Relaxed point defects in Ba3In2Sb4 (Pnnm)

Each is one defect in a periodic cell, named by the atoms that it adds and removes. Nearby atoms may have rearranged, and its site needn't be the most stable one. Unless it was free, the lattice is the bulk crystal's, which may come from another functional.

K in place of one Ba atom (Ba23In16KSb32, charge +1), loosely relaxed in r2SCAN+rVV10:
72
Lattice="-7.6526 0 9.685 -7.6526 0 -9.685 0 -18.3236 0" pbc="T T T"
Ba -9.211 -12.826 -7.3
Ba -6.151 -5.538 -7.285
Ba -7.633 -18.311 -5.092
Ba -5.379 -14.632 -4.986
Sb -5.845 -2.962 -4.95
Sb -9.429 -10.384 -4.856
Sb -9.521 -15.345 -4.846
In -6.61 -10.707 -4.85
Sb -5.911 -7.911 -4.849
In -8.734 -7.59 -4.846
Ba -9.979 -3.703 -4.84
Sb -5.7 -17.081 -2.584
Ba -9.143 -12.779 -2.458
Sb -5.623 -12.182 -2.462
Ba -6.149 -5.507 -2.454
In -5.025 -1.58 -2.48
Sb -9.562 -1.242 -2.499
In -2.891 -16.774 -2.436
Sb -13.36 -12.11 -2.444
Ba -11.499 -9.17 -2.419
Ba -3.846 -9.148 -2.435
Sb -9.678 -6.165 -2.417
Sb -2.031 -6.155 -2.428
Sb -2.215 -1.28 -2.445
In -10.165 -16.746 -2.31
In -12.395 -1.625 -2.298
Sb -12.946 -17.137 -1.576
Sb -1.967 -15.369 -0.004
Sb -9.17 -15.264 -0.003
Ba -5.422 -14.686 -0.004
K -12.566 -14.167 -0.002
In -14.293 -10.715 -0.002
In -6.574 -10.747 -0.003
Sb -9.403 -10.415 -0.004
Sb -1.806 -10.385 -0.004
Sb -13.579 -7.934 -0.005
Sb -5.909 -7.925 -0.003
In -8.727 -7.604 -0.005
In -1.093 -7.592 -0.004
Ba -9.852 -3.673 -0.003
Ba -2.412 -3.73 -0.003
Sb -13.437 -3.062 -0.003
Sb -5.884 -3.041 -0.003
Ba -0.321 -0.091 -0.002
Ba -7.548 -0.036 -0.004
Sb -12.947 -17.137 1.573
In -10.165 -16.746 2.303
In -12.394 -1.626 2.293
In -2.892 -16.774 2.428
Ba -9.144 -12.779 2.45
Sb -13.361 -12.11 2.439
Ba -11.499 -9.17 2.411
Ba -3.846 -9.148 2.428
Sb -9.675 -6.166 2.41
Sb -2.033 -6.156 2.42
Ba -6.149 -5.507 2.449
Sb -2.215 -1.28 2.438
Sb -5.624 -12.183 2.456
In -5.024 -1.579 2.474
Sb -9.562 -1.242 2.492
Sb -5.7 -17.081 2.575
Sb -9.52 -15.345 4.838
In -6.61 -10.707 4.844
Sb -9.43 -10.385 4.849
Sb -5.911 -7.911 4.843
In -8.733 -7.591 4.838
Ba -9.977 -3.703 4.832
Sb -5.844 -2.961 4.945
Ba -5.38 -14.633 4.979
Ba -7.632 -18.311 5.085
Ba -9.211 -12.826 7.294
Ba -6.151 -5.538 7.278

K in place of one Ba atom (Ba47In32KSb64, charge -1), relaxed in r2SCAN+rVV10:
144
Lattice="-15.3052 0 9.685 -15.3052 0 -9.685 0 -18.3236 0" pbc="T T T"
Sb -13.196 -17.103 -7.268
In -18.068 -16.745 -7.268
Ba -16.767 -12.832 -7.283
Sb -13.252 -12.174 -7.27
Ba -19.121 -9.177 -7.267
Ba -11.477 -9.157 -7.261
Sb -17.325 -6.146 -7.266
Ba -13.772 -5.503 -7.265
In -12.549 -1.566 -7.26
Sb -17.367 -1.215 -7.272
Ba -15.282 -18.319 -4.863
Sb -9.443 -15.309 -4.85
Ba -12.989 -14.676 -4.874
In -14.206 -10.747 -4.877
Sb -17.044 -10.391 -4.851
Sb -17.111 -15.308 -4.849
Ba -20.661 -14.674 -4.842
In -21.883 -10.745 -4.844
Sb -9.401 -10.386 -4.848
Sb -21.199 -7.944 -4.843
Sb -13.551 -7.934 -4.836
In -16.377 -7.589 -4.843
In -8.723 -7.589 -4.843
Ba -9.945 -3.657 -4.847
Ba -17.585 -3.648 -4.85
Sb -21.132 -3.026 -4.844
Sb -13.494 -3.029 -4.837
Ba -22.955 -0.009 -4.832
Sb -20.866 -17.113 -2.428
Sb -13.225 -17.098 -2.423
Sb -5.59 -17.11 -2.432
In -25.689 -16.745 -2.38
In -18.042 -16.75 -2.425
In -10.397 -16.744 -2.431
Ba -24.537 -12.824 -2.404
Ba -16.823 -12.817 -2.43
Ba -9.187 -12.818 -2.431
Sb -20.952 -12.186 -2.42
Sb -13.283 -12.188 -2.43
Sb -5.632 -12.184 -2.421
Ba -19.125 -9.173 -2.426
Ba -11.478 -9.17 -2.426
Sb -24.962 -6.14 -2.423
Sb -17.325 -6.143 -2.423
Sb -9.667 -6.146 -2.422
Ba -21.422 -5.512 -2.42
Ba -13.777 -5.514 -2.417
Ba -6.114 -5.514 -2.417
In -20.185 -1.587 -2.425
In -12.552 -1.577 -2.426
In -4.888 -1.579 -2.422
Sb -25.017 -1.238 -2.415
Sb -17.357 -1.226 -2.423
Sb -9.723 -1.225 -2.42
Ba -30.57 -18.25 0
Sb -24.665 -15.327 -0.001
Sb -17.115 -15.305 -0.001
Sb -9.46 -15.306 -0.001
Sb -1.872 -15.304 -0.001
K -28.299 -14.659 -0.002
Ba -20.688 -14.683 -0.001
Ba -13.003 -14.668 -0.001
Ba -5.38 -14.675 -0.001
In -14.22 -10.756 -0.001
In -29.503 -10.749 -0.001
In -21.886 -10.742 -0.001
In -6.577 -10.746 -0.001
Sb -24.708 -10.373 -0.002
Sb -17.051 -10.388 -0.002
Sb -9.406 -10.388 -0.002
Sb -1.733 -10.388 -0.003
Sb -28.851 -7.929 0.003
Sb -21.196 -7.943 0.002
Sb -13.551 -7.95 0.002
Sb -5.897 -7.947 0.002
In -24.026 -7.582 0
In -16.379 -7.587 0.001
In -8.725 -7.589 0
In -1.066 -7.588 0.001
Ba -25.267 -3.657 0.001
Ba -17.582 -3.651 0.001
Ba -9.944 -3.653 0
Ba -2.266 -3.64 0.001
Sb -28.815 -3.01 0
Sb -21.118 -3.033 0.001
Sb -13.489 -3.022 0
Sb -5.829 -3.023 0.001
Ba -22.937 -0.031 0
Ba -15.295 0 0
Ba -7.651 -0.008 0
Sb -20.867 -17.114 2.42
Sb -13.225 -17.098 2.415
Sb -5.589 -17.109 2.424
In -25.689 -16.745 2.38
In -18.043 -16.75 2.425
In -10.397 -16.744 2.432
Ba -24.538 -12.824 2.4
Ba -16.823 -12.817 2.426
Ba -9.187 -12.818 2.427
Sb -20.952 -12.186 2.421
Sb -13.284 -12.188 2.431
Sb -5.632 -12.185 2.422
Ba -19.125 -9.173 2.425
Ba -11.478 -9.17 2.425
Sb -24.961 -6.14 2.421
Sb -17.325 -6.143 2.421
Sb -9.667 -6.147 2.419
Ba -21.422 -5.512 2.424
Ba -13.777 -5.515 2.42
Ba -6.114 -5.514 2.421
In -20.185 -1.587 2.424
In -12.552 -1.578 2.423
In -4.887 -1.579 2.42
Sb -25.017 -1.239 2.423
Sb -17.357 -1.226 2.431
Sb -9.723 -1.225 2.427
Sb -17.111 -15.309 4.847
Sb -9.442 -15.31 4.848
Ba -20.661 -14.674 4.84
In -21.883 -10.745 4.841
Sb -17.045 -10.391 4.846
Sb -9.401 -10.386 4.843
Sb -21.198 -7.944 4.847
Sb -13.551 -7.934 4.841
In -16.377 -7.589 4.844
In -8.724 -7.59 4.844
Ba -9.946 -3.657 4.847
Sb -21.133 -3.025 4.844
Sb -13.495 -3.029 4.837
Ba -22.956 -0.008 4.832
Ba -15.283 -18.32 4.862
Ba -12.988 -14.675 4.872
In -14.206 -10.747 4.874
Ba -17.586 -3.647 4.851
Sb -13.197 -17.104 7.259
In -18.068 -16.745 7.268
Ba -16.768 -12.832 7.278
Sb -13.253 -12.174 7.271
Ba -19.121 -9.176 7.267
Ba -11.477 -9.157 7.261
Sb -17.323 -6.145 7.264
Ba -13.774 -5.503 7.268
In -12.549 -1.566 7.258
Sb -17.367 -1.215 7.28

S in place of one Sb atom (Ba24In16SSb31, charge -1), relaxed in r2SCAN+rVV10:
72
Lattice="-7.6526 0 9.685 -7.6526 0 -9.685 0 -18.3236 0" pbc="T T T"
Ba -9.157 -12.827 -7.256
Ba -6.116 -5.246 -7.343
Sb -5.904 -7.829 -4.869
Sb -9.444 -15.324 -4.836
Ba -5.32 -14.673 -4.827
In -6.577 -10.672 -4.847
Sb -9.405 -10.371 -4.834
In -8.729 -7.554 -4.814
Ba -9.893 -3.656 -4.842
Ba -7.594 -0.013 -4.826
Sb -5.837 -2.998 -4.623
In -12.465 -1.57 -2.731
Sb -13.218 -17.134 -2.429
Sb -5.528 -17.091 -2.378
In -2.69 -16.774 -2.363
In -10.394 -16.746 -2.405
Ba -9.172 -12.822 -2.41
Sb -13.304 -12.165 -2.404
Sb -5.648 -12.156 -2.41
Ba -11.51 -9.143 -2.426
Ba -3.862 -9.14 -2.419
Sb -2.051 -6.15 -2.426
Sb -9.729 -6.125 -2.388
Sb -9.683 -1.239 -2.409
Ba -6.224 -5.481 -2.345
In -4.879 -1.588 -2.3
Sb -2.029 -1.252 -2.344
S -13.339 -3.073 -0.78
Ba -7.657 -18.285 0.038
Sb -1.64 -15.401 0.018
Sb -9.485 -15.304 0.01
Ba -13.065 -14.725 0.031
Ba -5.235 -14.677 0.013
In -14.24 -10.69 0.011
In -6.616 -10.745 0.013
Sb -9.44 -10.389 0.01
Sb -1.762 -10.38 0.002
Sb -5.938 -7.946 0.019
Sb -13.558 -7.849 0.003
In -8.767 -7.574 0.007
In -1.075 -7.571 -0.008
Ba -2.503 -3.692 -0.005
Ba -10.339 -3.545 0.039
Ba -14.931 -0.459 0.042
Sb -5.894 -2.988 0.074
Sb -5.508 -17.097 2.44
In -10.425 -16.771 2.444
In -2.668 -16.784 2.392
Ba -9.192 -12.836 2.427
Sb -5.646 -12.175 2.427
Sb -13.293 -12.137 2.424
Ba -11.508 -9.121 2.423
Ba -3.831 -9.146 2.423
Sb -9.719 -6.115 2.413
Sb -1.996 -6.134 2.417
Ba -6.216 -5.51 2.407
In -4.846 -1.57 2.389
Sb -2.004 -1.274 2.388
Sb -9.677 -1.205 2.442
Sb -13.222 -17.074 2.463
In -12.586 -1.714 2.516
Sb -5.81 -3.023 4.714
In -6.619 -10.755 4.845
Sb -9.446 -10.4 4.846
Sb -5.94 -7.961 4.81
In -8.763 -7.589 4.833
Ba -7.666 0.002 4.849
Sb -9.447 -15.319 4.879
Ba -5.335 -14.678 4.858
Ba -10.026 -3.616 4.863
Ba -6.196 -5.486 7.169
Ba -9.179 -12.829 7.289

S in place of one Sb atom (Ba24In16SSb31, atomic moments summing to 0.5 μB), relaxed in r2SCAN+rVV10:
72
Lattice="-7.6526 0 9.685 -7.6526 0 -9.685 0 -18.3236 0" pbc="T T T"
Ba -6.115 -5.301 -7.372
Ba -9.17 -12.819 -7.261
In -6.586 -10.683 -4.852
Sb -5.907 -7.842 -4.881
Ba -9.932 -3.671 -4.851
Sb -9.456 -15.327 -4.84
Ba -5.329 -14.653 -4.822
Sb -9.411 -10.375 -4.841
In -8.73 -7.566 -4.833
Ba -7.634 0.001 -4.821
Sb -5.848 -3.014 -4.689
In -12.479 -1.592 -2.628
Sb -13.23 -17.146 -2.424
Sb -5.526 -17.091 -2.4
In -10.41 -16.755 -2.418
In -2.686 -16.783 -2.383
Ba -9.18 -12.812 -2.417
Sb -13.303 -12.162 -2.416
Sb -5.651 -12.154 -2.415
Ba -11.507 -9.143 -2.428
Ba -3.858 -9.143 -2.426
Sb -9.713 -6.134 -2.406
Sb -2.037 -6.15 -2.42
Ba -6.206 -5.506 -2.371
Sb -2.034 -1.271 -2.374
Sb -9.689 -1.245 -2.416
In -4.878 -1.574 -2.326
S -13.28 -3.051 -0.544
Ba -7.651 -18.274 0.013
Sb -1.646 -15.416 0.008
Sb -9.496 -15.304 -0.003
Ba -13.067 -14.705 0.007
Ba -5.229 -14.667 0.007
In -14.249 -10.709 0.004
In -6.615 -10.745 0.01
Sb -9.437 -10.388 0.002
Sb -1.77 -10.387 -0.001
Sb -13.561 -7.878 0
Sb -5.937 -7.942 0.011
In -8.763 -7.581 -0.001
In -1.078 -7.585 -0.009
Ba -2.52 -3.702 -0.006
Ba -10.199 -3.598 -0.001
Sb -5.912 -2.99 0.049
Ba -15.021 -0.387 0.03
Sb -5.519 -17.097 2.427
In -2.679 -16.788 2.392
In -10.411 -16.748 2.423
Ba -9.185 -12.82 2.418
Sb -13.298 -12.153 2.421
Sb -5.646 -12.17 2.427
Ba -11.505 -9.139 2.418
Ba -3.841 -9.143 2.427
Sb -9.719 -6.126 2.406
Sb -1.995 -6.139 2.408
Ba -6.212 -5.517 2.411
In -4.861 -1.572 2.397
Sb -2.02 -1.285 2.396
Sb -9.691 -1.226 2.421
Sb -13.231 -17.068 2.461
In -12.502 -1.539 2.689
In -6.61 -10.728 4.844
Sb -9.437 -10.392 4.841
Sb -5.932 -7.923 4.837
In -8.753 -7.585 4.835
Sb -5.834 -3.027 4.764
Ba -7.654 -0.005 4.837
Sb -9.45 -15.328 4.855
Ba -5.347 -14.677 4.851
Ba -9.986 -3.657 4.857
Ba -6.181 -5.451 7.243
Ba -9.178 -12.821 7.272

S in place of one Sb atom (Ba48In32SSb63, charge +1), relaxed in r2SCAN+rVV10:
144
Lattice="-15.3052 0 9.685 -15.3052 0 -9.685 0 -18.3236 0" pbc="T T T"
Ba -13.678 -5.587 -7.357
Sb -13.227 -17.105 -7.269
In -18.059 -16.742 -7.265
Sb -13.299 -12.128 -7.295
Sb -17.198 -6.17 -7.299
In -12.547 -1.582 -7.264
Sb -17.382 -1.217 -7.266
Ba -16.879 -12.823 -7.246
Ba -19.156 -9.141 -7.235
Ba -13.019 -14.665 -4.856
Sb -9.456 -10.365 -4.895
Sb -13.527 -7.945 -4.872
In -8.767 -7.577 -4.853
Ba -17.575 -3.659 -4.863
Sb -13.509 -3.051 -4.882
Ba -15.305 -0.007 -4.851
Ba -7.647 -18.318 -4.838
Sb -17.112 -15.308 -4.842
Sb -9.461 -15.297 -4.843
Ba -20.667 -14.67 -4.843
In -21.919 -10.726 -4.83
In -14.233 -10.732 -4.834
Sb -17.059 -10.383 -4.845
Sb -21.238 -7.925 -4.832
In -16.353 -7.596 -4.829
Ba -9.95 -3.641 -4.843
Sb -21.142 -3.019 -4.846
Sb -20.876 -17.099 -2.428
Sb -13.234 -17.104 -2.438
Sb -5.58 -17.096 -2.422
In -18.049 -16.756 -2.421
In -25.705 -16.734 -2.423
In -10.407 -16.739 -2.42
Ba -24.478 -12.812 -2.419
Ba -16.836 -12.816 -2.417
Ba -9.203 -12.798 -2.436
Sb -20.943 -12.177 -2.422
Sb -13.286 -12.181 -2.424
Sb -5.648 -12.164 -2.427
Ba -19.137 -9.155 -2.425
Ba -11.483 -9.158 -2.421
Sb -25.009 -6.132 -2.397
Sb -17.318 -6.141 -2.432
Sb -9.698 -6.134 -2.425
Ba -21.436 -5.495 -2.418
Ba -13.771 -5.507 -2.428
Ba -6.167 -5.494 -2.417
In -20.2 -1.575 -2.428
In -12.563 -1.59 -2.441
In -4.904 -1.573 -2.419
Sb -25.03 -1.206 -2.424
Sb -17.371 -1.234 -2.425
Sb -9.735 -1.218 -2.421
Ba -26.833 -9.124 -2.312
Ba -22.947 -18.312 0
Ba -7.657 -18.32 0
Ba -0.005 -18.316 0
Sb -24.754 -15.302 0
Sb -17.109 -15.31 -0.001
Sb -9.464 -15.295 0
Sb -1.816 -15.29 -0.001
Ba -28.305 -14.693 -0.001
Ba -20.656 -14.671 -0.001
Ba -13.016 -14.677 -0.001
Ba -5.383 -14.667 -0.001
In -29.602 -10.755 -0.001
In -21.864 -10.737 0
In -14.235 -10.735 -0.001
In -6.58 -10.727 -0.001
Sb -24.694 -10.379 -0.002
Sb -17.066 -10.384 -0.003
Sb -9.406 -10.374 -0.002
Sb -1.768 -10.373 -0.002
S -28.972 -8.057 0.002
Sb -21.205 -7.93 0.002
Sb -13.56 -7.937 0.002
Sb -5.9 -7.926 0.002
In -24.019 -7.576 0.001
In -16.386 -7.587 0.001
In -8.736 -7.575 0.001
In -1.037 -7.633 0.001
Ba -17.59 -3.655 0.001
Ba -25.204 -3.606 0.001
Ba -9.963 -3.643 0.001
Ba -2.281 -3.646 0.001
Sb -28.787 -3.018 0.001
Sb -21.146 -3.01 0
Sb -13.505 -3.026 0
Sb -5.844 -3.014 0
Ba -15.302 -0.006 0
Ba -26.833 -9.124 2.313
Sb -20.876 -17.099 2.421
Sb -13.234 -17.103 2.43
Sb -5.58 -17.096 2.415
In -18.048 -16.756 2.422
In -25.705 -16.734 2.424
In -10.407 -16.739 2.421
Ba -24.477 -12.812 2.415
Ba -16.836 -12.816 2.413
Ba -9.202 -12.797 2.432
Sb -20.943 -12.177 2.424
Sb -13.286 -12.181 2.426
Sb -5.648 -12.164 2.429
Ba -19.137 -9.155 2.425
Ba -11.483 -9.158 2.421
Sb -25.01 -6.131 2.395
Sb -17.317 -6.141 2.43
Sb -9.698 -6.134 2.423
Ba -21.436 -5.495 2.422
Ba -13.771 -5.507 2.432
Ba -6.167 -5.494 2.42
In -20.2 -1.575 2.426
In -12.563 -1.589 2.439
In -4.904 -1.573 2.417
Sb -25.029 -1.206 2.432
Sb -17.372 -1.235 2.432
Sb -9.735 -1.218 2.428
Ba -7.647 -18.318 4.838
Sb -17.112 -15.308 4.841
Sb -9.461 -15.297 4.842
Ba -20.666 -14.671 4.841
In -21.919 -10.727 4.828
In -14.232 -10.732 4.832
Sb -17.059 -10.383 4.841
Sb -21.239 -7.926 4.836
In -16.353 -7.596 4.831
Ba -9.951 -3.641 4.845
Sb -21.142 -3.018 4.847
Ba -13.019 -14.665 4.853
Sb -9.457 -10.364 4.891
Sb -13.527 -7.946 4.878
In -8.767 -7.576 4.854
Ba -17.574 -3.66 4.864
Sb -13.509 -3.05 4.882
Ba -15.304 -0.008 4.851
Ba -16.878 -12.823 7.242
Ba -19.155 -9.139 7.235
Sb -13.227 -17.104 7.262
In -18.06 -16.743 7.266
Sb -13.299 -12.128 7.297
Sb -17.199 -6.169 7.297
In -12.548 -1.582 7.263
Sb -17.382 -1.218 7.273
Ba -13.679 -5.587 7.361

S in place of one Sb atom (Ba24In16SSb31, charge +1), relaxed in HSE06:
72
Lattice="-7.6526 0 9.685 -7.6526 0 -9.685 0 -18.3236 0" pbc="T T T"
Ba -6.028 -5.566 -7.354
Sb -9.513 -6.191 -7.297
Ba -9.247 -12.813 -7.229
Ba -5.373 -14.673 -4.864
Sb -5.891 -7.925 -4.868
Ba -9.923 -3.649 -4.869
Sb -5.811 -3.026 -4.875
Ba -7.648 -0.005 -4.858
Sb -9.493 -15.324 -4.839
In -6.633 -10.703 -4.82
Sb -9.457 -10.368 -4.786
In -8.708 -7.605 -4.822
Ba -3.828 -9.13 -2.454
Sb -13.226 -17.107 -2.416
Sb -5.585 -17.097 -2.437
In -10.416 -16.762 -2.425
In -2.774 -16.75 -2.419
Ba -9.168 -12.822 -2.41
Sb -13.355 -12.093 -2.409
Sb -5.645 -12.14 -2.427
Sb -9.676 -6.169 -2.407
Ba -6.162 -5.487 -2.431
In -12.521 -1.577 -2.428
In -4.888 -1.572 -2.438
Sb -9.711 -1.227 -2.438
Sb -2.079 -1.22 -2.418
Ba -11.535 -9.139 -2.322
Ba -7.645 -18.32 -0.003
Sb -9.492 -15.33 -0.001
Sb -1.833 -15.309 -0.002
Ba -13.012 -14.684 0
Ba -5.368 -14.689 -0.002
In -14.329 -10.762 0
In -6.573 -10.714 -0.002
Sb -9.39 -10.384 -0.001
Sb -1.781 -10.374 -0.002
S -13.668 -8.072 -0.002
Sb -5.879 -7.916 -0.002
In -8.687 -7.595 -0.002
In -1.026 -7.647 -0.001
Ba -9.899 -3.607 -0.004
Ba -2.284 -3.646 -0.002
Sb -13.447 -3.003 -0.003
Sb -5.816 -3.001 -0.003
Ba -0.002 -0.001 -0.002
Ba -11.537 -9.143 2.32
Sb -13.227 -17.107 2.414
Sb -5.584 -17.099 2.433
In -10.417 -16.761 2.422
In -2.774 -16.75 2.416
Ba -9.168 -12.821 2.407
Sb -13.356 -12.096 2.406
Sb -5.642 -12.139 2.422
Ba -3.825 -9.127 2.448
Sb -9.674 -6.17 2.404
Ba -6.158 -5.487 2.427
In -12.521 -1.576 2.422
In -4.887 -1.574 2.434
Sb -9.712 -1.226 2.432
Sb -2.079 -1.22 2.414
Sb -9.493 -15.325 4.836
In -6.63 -10.702 4.815
Sb -9.454 -10.369 4.783
In -8.705 -7.606 4.819
Ba -5.372 -14.676 4.86
Sb -5.888 -7.924 4.863
Ba -9.923 -3.647 4.866
Sb -5.811 -3.028 4.869
Ba -7.647 -0.006 4.856
Ba -9.248 -12.814 7.225
Sb -9.514 -6.193 7.292
Ba -6.025 -5.567 7.349

S in place of one Sb atom (Ba24In16SSb31, atomic moments summing to 0.5 μB), loosely relaxed in HSE06:
72
Lattice="-7.6526 0 9.685 -7.6526 0 -9.685 0 -18.3236 0" pbc="T T T"
Sb -9.532 -6.19 -7.284
Ba -6.046 -5.494 -7.324
Ba -9.188 -12.8 -7.227
Sb -5.683 -12.234 -7.162
Ba -9.923 -3.671 -4.858
Sb -9.471 -15.344 -4.839
Ba -5.352 -14.703 -4.789
In -6.646 -10.733 -4.791
Sb -9.48 -10.362 -4.759
Sb -5.887 -7.947 -4.847
In -8.708 -7.611 -4.816
Sb -5.795 -3.013 -4.836
Ba -7.637 -0.017 -4.839
Sb -13.225 -17.097 -2.428
Sb -5.567 -17.132 -2.401
In -10.412 -16.767 -2.423
In -2.756 -16.766 -2.41
Ba -9.218 -12.819 -2.414
Sb -5.664 -12.143 -2.391
Ba -3.795 -9.149 -2.401
Sb -9.687 -6.19 -2.403
Ba -6.167 -5.518 -2.422
In -12.522 -1.559 -2.425
In -4.864 -1.592 -2.413
Sb -9.71 -1.239 -2.429
Sb -2.053 -1.236 -2.408
Ba -11.666 -9.154 -2.237
Ba -15.293 -18.314 0.005
Sb -9.482 -15.345 0.006
Sb -1.831 -15.316 0.005
Ba -13.009 -14.682 0.005
Ba -5.37 -14.687 0.006
In -14.123 -10.854 0.005
In -6.616 -10.727 0.005
Sb -9.428 -10.4 0.004
Sb -1.599 -10.341 0.005
Sb -5.908 -7.936 0.007
In -8.72 -7.611 0.005
In -0.88 -7.6 0.005
S -13.591 -7.533 0.004
Ba -2.273 -3.671 0.005
Ba -9.932 -3.638 0.005
Sb -13.451 -2.955 0.006
Sb -5.801 -3.024 0.005
Ba -7.646 -0.021 0.005
Ba -11.668 -9.152 2.243
Sb -13.226 -17.096 2.439
Sb -5.567 -17.132 2.411
In -10.413 -16.767 2.434
In -2.755 -16.765 2.419
Ba -9.222 -12.818 2.424
Sb -5.666 -12.142 2.401
Ba -3.794 -9.15 2.413
Sb -9.687 -6.19 2.413
Ba -6.167 -5.518 2.433
In -12.522 -1.557 2.435
In -4.863 -1.591 2.422
Sb -9.71 -1.239 2.439
Sb -2.052 -1.235 2.418
Sb -9.472 -15.343 4.85
Ba -5.351 -14.703 4.799
In -6.648 -10.732 4.801
Sb -9.483 -10.361 4.768
In -8.709 -7.611 4.825
Sb -5.795 -3.014 4.845
Ba -7.637 -0.017 4.848
Sb -5.888 -7.947 4.857
Ba -9.923 -3.671 4.868
Ba -9.191 -12.8 7.238
Sb -5.686 -12.234 7.173
Sb -9.53 -6.19 7.294
Ba -6.044 -5.493 7.334

S in place of one Sb atom (Ba24In16SSb31, charge -1), loosely relaxed in HSE06:
72
Lattice="-7.6526 0 9.685 -7.6526 0 -9.685 0 -18.3236 0" pbc="T T T"
Sb -9.546 -6.187 -7.278
Ba -6.072 -5.44 -7.289
Ba -9.128 -12.784 -7.238
Sb -5.68 -12.318 -7.098
Sb -9.463 -15.358 -4.846
In -6.639 -10.769 -4.8
Sb -9.482 -10.353 -4.752
Sb -5.886 -7.956 -4.842
In -8.705 -7.614 -4.811
Ba -9.933 -3.687 -4.847
Sb -5.787 -3.003 -4.815
Ba -7.633 -0.024 -4.832
Ba -5.34 -14.703 -4.743
Sb -5.562 -17.151 -2.384
Sb -13.231 -17.083 -2.44
In -10.417 -16.765 -2.425
In -2.749 -16.777 -2.407
Ba -9.259 -12.807 -2.427
Sb -5.682 -12.145 -2.372
Ba -3.775 -9.173 -2.381
Sb -9.693 -6.191 -2.401
Sb -1.893 -6.184 -2.397
Ba -6.172 -5.542 -2.422
In -4.857 -1.6 -2.395
In -12.527 -1.538 -2.427
Sb -2.045 -1.251 -2.405
Sb -9.713 -1.243 -2.428
Ba -11.754 -9.177 -2.193
Ba -15.289 -18.305 0.006
Sb -9.488 -15.346 0.007
Sb -1.837 -15.324 0.006
Ba -5.369 -14.674 0.004
Ba -13.037 -14.642 0.004
In -13.931 -10.73 -0.001
In -6.64 -10.74 0.005
Sb -9.446 -10.407 0.004
Sb -1.513 -10.336 0.006
Sb -5.922 -7.948 0.005
In -8.736 -7.62 0.006
In -0.84 -7.589 0.004
S -13.584 -7.301 0.012
Ba -9.951 -3.657 0.006
Ba -2.278 -3.689 0.006
Sb -5.804 -3.037 0.007
Sb -13.449 -2.929 0.005
Ba -7.656 -0.026 0.005
Ba -11.758 -9.177 2.191
Sb -5.562 -17.153 2.392
Sb -13.231 -17.083 2.45
In -10.417 -16.767 2.437
In -2.749 -16.778 2.418
Ba -9.269 -12.805 2.435
Sb -5.687 -12.148 2.381
Ba -3.779 -9.176 2.39
Sb -9.692 -6.19 2.413
Ba -6.172 -5.545 2.436
In -4.856 -1.601 2.409
In -12.524 -1.538 2.438
Sb -2.043 -1.252 2.419
Sb -9.71 -1.245 2.439
Ba -5.34 -14.705 4.751
In -6.648 -10.768 4.805
Sb -9.492 -10.352 4.754
In -8.706 -7.616 4.821
Sb -5.789 -3.004 4.828
Ba -7.635 -0.022 4.844
Sb -9.463 -15.357 4.856
Sb -5.887 -7.96 4.85
Ba -9.93 -3.686 4.861
Sb -5.685 -12.317 7.104
Ba -9.136 -12.782 7.246
Ba -6.065 -5.451 7.303

One In vacancy (Ba24In15Sb32), relaxed in r2SCAN+rVV10:
71
Lattice="-7.6526 0 9.685 -7.6526 0 -9.685 -15.3052 -18.3236 0" pbc="T T T"
Sb -20.904 -17.087 -7.262
Ba -16.804 -12.818 -7.255
Ba -13.829 -5.524 -7.256
Sb -9.734 -1.242 -7.27
In -14.258 -10.719 -4.934
Sb -17.106 -10.353 -4.89
In -16.419 -7.549 -4.851
Sb -17.122 -15.294 -4.821
Ba -20.661 -14.723 -4.785
Sb -13.56 -7.932 -4.809
Ba -9.983 -3.65 -4.825
Sb -13.517 -3.015 -4.842
Ba -7.671 0.001 -4.846
Sb -13.315 -12.234 -2.552
Sb -17.284 -6.122 -2.454
Sb -20.888 -17.127 -2.405
In -18.056 -16.758 -2.411
In -25.728 -16.723 -2.429
Ba -16.825 -12.758 -2.398
Sb -20.906 -12.145 -2.387
Ba -11.551 -9.203 -2.359
Ba -19.06 -9.094 -2.382
Sb -9.754 -6.175 -2.377
Ba -13.817 -5.454 -2.429
In -12.564 -1.56 -2.425
In -4.907 -1.6 -2.409
Sb -9.741 -1.199 -2.427
Ba -22.983 -18.317 0
Sb -24.793 -15.289 0
Sb -17.121 -15.296 0
Ba -20.661 -14.693 0.001
Ba -13.043 -14.658 0
Sb -13.991 -10.857 0.001
In -21.882 -10.744 0
Sb -9.423 -10.408 0
Sb -16.741 -10.197 0.001
Sb -21.231 -7.936 0
In -8.753 -7.597 0
In -15.759 -7.429 0
Ba -17.63 -3.7 0.001
Ba -9.948 -3.614 0
Sb -13.485 -3.01 0
Sb -5.873 -3.034 0
Ba -0.014 -0.007 0
Sb -20.888 -17.127 2.406
In -18.056 -16.758 2.412
In -25.728 -16.723 2.43
Ba -16.826 -12.758 2.399
Sb -20.906 -12.145 2.388
Ba -11.552 -9.203 2.36
Ba -19.06 -9.094 2.383
Sb -9.754 -6.175 2.377
Ba -13.817 -5.454 2.43
In -12.564 -1.56 2.426
In -4.907 -1.6 2.41
Sb -9.741 -1.199 2.428
Sb -17.283 -6.122 2.455
Sb -13.315 -12.234 2.553
Sb -17.122 -15.294 4.822
Ba -20.661 -14.723 4.786
Sb -13.56 -7.931 4.81
Ba -9.983 -3.65 4.826
Sb -13.517 -3.015 4.843
Ba -7.671 0.001 4.847
In -14.258 -10.718 4.935
Sb -17.106 -10.353 4.891
In -16.418 -7.549 4.852
Sb -20.904 -17.087 7.263
Ba -16.804 -12.818 7.256
Ba -13.829 -5.524 7.257
Sb -9.735 -1.242 7.27
